Relaxed surfaces of LiBi4In3Zn (P3m1)

Miller indices refer to the conventional cell with roughly a = 4.6 Å, c = 15.3 Å. A slab's termination, or an adsorbate's site, needn't be the most stable one. Unless it was free, the lattice is the bulk crystal's, which may come from another functional.

A (0001) slab (4 Bi, 3 In, 1 Li and 1 Zn atoms), relaxed in r2SCAN+rVV10 with the first 3 atoms held:
9
Lattice="4.6395 0 0 -2.3197 4.0179 0 0 0 27.4869" pbc="T T F"
Bi 0 2.679 11.608
In 0 2.679 14.548
Bi 2.32 1.339 15.756
Bi 2.32 1.339 7.555
Zn 0 2.679 7.721
In 2.32 1.339 10.474
Li 0 0 17.166
Bi 0 2.679 19.056
In 2.32 1.339 20.103

A (10-10) slab (12 Bi, 9 In, 3 Li and 3 Zn atoms), relaxed in r2SCAN+rVV10 with the first 9 atoms held:
27
Lattice="4.6395 0 0 0 15.643 0 0 0 25.1744" pbc="T T F"
Li 2.32 0.056 11.248
Bi 0 1.84 12.587
Zn 0 5.617 12.587
Bi 0 9.995 12.587
In 0 12.935 12.587
In 2.32 3.001 13.926
Bi 2.32 6.013 13.926
In 2.32 8.974 13.926
Bi 2.32 14.142 13.926
Bi 2.32 9.601 8.094
Bi 2.32 2.433 8.213
Li 0 0.663 8.305
Zn 2.32 5.015 9.104
In 2.32 12.25 9.117
In 0 9.185 9.81
Bi 0 13.884 9.761
Bi 0 6.145 9.922
In 0 3.066 10.007
Li 0 15.638 15.228
Bi 2.32 10.282 16.593
Bi 2.32 1.701 16.678
In 0 3.515 16.658
Zn 2.32 5.81 16.685
In 2.32 13.439 16.756
In 0 8.668 17.124
Bi 0 14.636 18.028
Bi 0 6.026 18.261

A (01-12) slab (24 Bi, 18 In, 6 Li and 6 Zn atoms), relaxed in r2SCAN+rVV10 with the first 22 atoms held:
54
Lattice="9.2789 0 0 0 17.5863 0 0 0 25.1818" pbc="T T F"
In 2.32 11.042 10.804
In 6.959 11.042 10.804
Zn 0 7.444 11.147
Zn 4.639 7.444 11.147
In 2.32 15.789 11.377
In 6.959 15.789 11.377
Bi 0 17.475 12.016
Bi 4.639 17.475 12.016
Bi 2.32 8.408 12.157
Bi 6.959 8.408 12.157
Li 2.32 1.886 12.496
Li 6.959 1.886 12.496
Bi 2.32 13.174 12.72
Bi 6.959 13.174 12.72
Bi 0 4.085 12.872
Bi 4.639 4.085 12.872
In 2.32 5.729 13.533
In 6.959 5.729 13.533
In 0 12.878 14.378
In 4.639 12.878 14.378
Zn 2.32 9.28 14.721
Zn 6.959 9.28 14.721
In 6.962 8.515 8.43
Bi 6.958 15.424 8.407
Bi 2.319 15.473 8.435
Zn 6.961 5.069 8.516
Bi 6.961 2.348 8.637
Zn 2.322 4.745 8.557
Bi 0.106 6.394 8.64
Bi 4.537 6.395 8.64
In 0.018 13.724 8.804
In 4.621 13.722 8.804
Bi 2.321 2.068 8.959
Bi 4.608 10.849 8.991
Bi 0.031 10.85 8.991
Li 5.008 0.167 9.167
Li 8.914 0.163 9.166
In 4.658 3.607 10.019
In 9.264 3.607 10.019
In 4.874 17.289 14.91
In 9.037 17.29 14.91
Bi 6.955 1.763 15.466
Li 0.357 2.94 15.572
Li 4.272 2.944 15.574
In 0.01 7.473 16.026
In 4.655 7.472 16.027
Bi 4.641 10.338 16.03
Bi 9.268 10.339 16.031
Bi 2.316 0.918 16.059
Bi 2.332 5.779 16.48
Bi 6.972 5.777 16.456
Bi 5.112 14.817 16.528
Bi 8.801 14.817 16.527
In 2.317 15.626 16.638
